Relaxed structures from a DFT study of the aqueous cleavage of the Si-O bond of Si(OH)2-O in the ring Si(OH)2O(SiH2O)3 (a cluster model of SiO2) by HF with H3O⁺; 3 further explicit waters, its parts already together

They can include metastable forms and fragments. Learned potentials proposed many of the starting structures.

The reactants' complex (1 F, 18 H, 10 O and 4 Si atoms, charge +1, singlet), relaxed in B3LYP-D4 in a continuum of water:
33
pbc="F F F"
O -0.109 -2.13 0.602
Si 0.252 -1.202 -0.671
O -1.121 -1.047 -1.58
O 0.735 0.28 -0.227
Si 1.827 1.317 0.42
O 3.158 1.36 -0.533
Si 4.247 0.629 -1.51
O 3.516 -0.548 -2.383
Si 2.732 -1.979 -2.484
O 1.389 -1.944 -1.546
F -1.276 -0.968 2.68
O -2.161 2.321 0.454
O -3.215 0.106 -0.481
O -0.794 1.326 2.531
O -3.728 -1.212 1.603
H -0.533 -1.726 1.397
H -1.043 -0.746 -2.5
H 1.231 2.663 0.433
H 2.22 0.852 1.764
H 4.772 1.635 -2.451
H 5.314 0.03 -0.681
H 3.602 -3.064 -1.99
H 2.328 -2.179 -3.888
H -2.85 0.988 -0.151
H -1.039 1.792 3.347
H -2.813 3.005 0.686
H -1.555 2.744 -0.179
H -3.456 -0.465 0.365
H -2.45 -0.359 -0.945
H -1.054 0.142 2.625
H -1.323 1.738 1.79
H -3.934 -2.142 1.418
H -2.867 -1.217 2.083

The products' complex (1 F, 18 H, 10 O and 4 Si atoms, charge +1, singlet), relaxed in B3LYP-D4 in a continuum of water:
33
pbc="F F F"
O -1.014 1.918 -0.093
Si -2.387 1.082 0.146
O -2.322 0.172 1.474
O -2.804 0.287 -1.195
Si -2.572 -0.896 -2.304
O -1.227 -1.742 -1.926
Si 0.373 -2.055 -1.902
O 0.977 -1.682 -0.406
Si 0.799 -2.244 1.145
O -0.085 -1.186 2.041
F -3.576 2.125 0.426
O 0.433 1.917 -2.236
O 1.13 0.759 3.462
O 2.395 0.747 -0.585
O 1.202 2.105 1.23
H 0.266 2.068 0.839
H 1.993 0.562 3.864
H -3.725 -1.813 -2.259
H -2.406 -0.26 -3.626
H 1.085 -1.206 -2.873
H 0.564 -3.497 -2.148
H 0.051 -3.514 1.081
H 2.148 -2.374 1.727
H 0.589 1.146 4.17
H 1.229 1.487 -1.855
H 0.169 1.36 -2.985
H 3.362 0.7 -0.654
H -1.516 -0.377 1.664
H 0.384 -0.516 2.603
H -0.553 1.915 -0.997
H 2.071 -0.177 -0.516
H 1.195 1.62 2.119
H 1.775 1.568 0.57

An intermediate (1 F, 18 H, 10 O and 4 Si atoms, charge +1, singlet), relaxed in B3LYP-D4 in a continuum of water:
33
pbc="F F F"
O 0.54 -3.553 -0.158
Si 0.097 -1.971 -0.009
O 1.955 -1.594 -0.063
O 0.11 -1.15 1.423
Si -1.028 -0.357 2.294
O -1.946 0.575 1.277
Si -3.178 0.408 0.184
O -2.553 0.14 -1.302
Si -1.517 -0.73 -2.227
O -0.126 -1.063 -1.391
F -1.572 -2.331 0.11
O 2.881 0.382 1.446
O -0.453 2.957 0.72
O 1.861 2.244 -0.103
O 1.806 0.797 -2.186
H -0.205 -4.171 -0.201
H 2.316 -0.829 0.474
H -0.331 0.561 3.21
H -1.908 -1.305 3.004
H -4.051 -0.706 0.598
H -3.891 1.697 0.139
H -2.167 -1.975 -2.676
H -1.113 0.117 -3.364
H 0.915 2.51 0.205
H 3.848 0.423 1.535
H 1.464 1.224 -2.988
H 2.456 -1.673 -0.891
H -0.934 3.483 0.062
H -1.027 2.186 0.909
H 2.535 0.31 2.352
H 2.247 1.606 0.573
H 1.8 1.707 -0.986
H 1.167 0.082 -1.969
